Relaxed crystal structures

LiFeOF2 (C2/c), relaxed in r2SCAN+U:
{"group": "C2/c", "cell": {"a": 9.592, "b": 8.807, "c": 5.212, "beta": 98.86}, "sites": [["Li", "8f", 0.1931, 0.0894, 0.3283], ["Fe", "4e", 0, 0.4266, 0.25], ["Fe", "4e", 0, 0.7607, 0.25], ["O", "8f", 0.103, 0.4056, 0.6064], ["F", "8f", 0.1118, 0.2475, 0.1123], ["F", "8f", 0.1264, 0.0853, 0.6475]]}

FeSbO2F2 (C2/c), relaxed in r2SCAN+U:
{"group": "C2/c", "cell": {"a": 11.918, "b": 4.987, "c": 5.514, "beta": 103.85}, "sites": [["Fe", "4c", 0.25, 0.25, 0], ["Sb", "4e", 0, 0.1835, 0.25], ["O", "8f", 0.0979, 0.0886, 0.9706], ["F", "8f", 0.1975, 0.4507, 0.6809]]}

Pb3Fe2F12 (P-1), relaxed in r2SCAN+U:
{"group": "P-1", "cell": {"a": 7.387, "b": 7.597, "c": 9.84, "alpha": 110.18, "beta": 107.99, "gamma": 95.76}, "sites": [["Pb", "2i", 0.0897, 0.2381, 0.4715], ["Pb", "2i", 0.2695, 0.2181, 0.8831], ["Pb", "2i", 0.3112, 0.6796, 0.2997], ["Fe", "2i", 0.1672, 0.7331, 0.9319], ["Fe", "2i", 0.4953, 0.7935, 0.7085], ["F", "2i", 0.0157, 0.7076, 0.0518], ["F", "2i", 0.0126, 0.8901, 0.358], ["F", "2i", 0.0191, 0.5092, 0.7481], ["F", "2i", 0.0564, 0.8996, 0.8414], ["F", "2i", 0.3024, 0.9363, 0.6574], ["F", "2i", 0.3213, 0.5773, 0.5257], ["F", "2i", 0.3233, 0.3508, 0.2232], ["F", "2i", 0.3246, 0.5817, 0.028], ["F", "2i", 0.3436, 0.9618, 0.1192], ["F", "2i", 0.3574, 0.3264, 0.7055], ["F", "2i", 0.3784, 0.144, 0.42], ["F", "2i", 0.379, 0.7563, 0.8522]]}
